Relaxed structures from a DFT study of the gas-phase ligand exchange Ni(CH2CHCH2)Cp + Si2H6 → NiHCp + CH2CHCH2SiH2SiH3

They can include metastable forms and fragments. Learned potentials proposed many of the starting structures.

The products' complex (8 C, 16 H, 1 Ni and 2 Si atoms, singlet), relaxed in ωB97X-D3(BJ):
27
pbc="F F F"
Ni 0.15 0.689 -0.588
C -1.39 -2.977 0.719
H -0.356 -3.337 0.68
H -2.14 -3.558 0.173
C -1.723 -1.885 1.411
H -2.776 -1.573 1.422
C -0.775 -1 2.163
H 0.236 -1.434 2.193
H -1.113 -0.879 3.208
C 0.75 0.079 -2.527
H 0.2 0.292 -3.443
C 1.708 0.934 -1.903
H 2.069 1.886 -2.292
C 2.197 0.272 -0.718
H 2.947 0.668 -0.034
C 1.512 -0.959 -0.6
H 1.637 -1.691 0.196
C 0.597 -1.064 -1.698
H -0.096 -1.888 -1.864
Si -0.705 0.75 1.453
H 0.258 1.541 2.278
H -1.267 0.546 -0.296
H -2.04 1.36 1.693
Si 0.044 2.891 -0.421
H -0.311 3.472 -1.747
H 1.354 3.471 -0.009
H -0.968 3.394 0.551
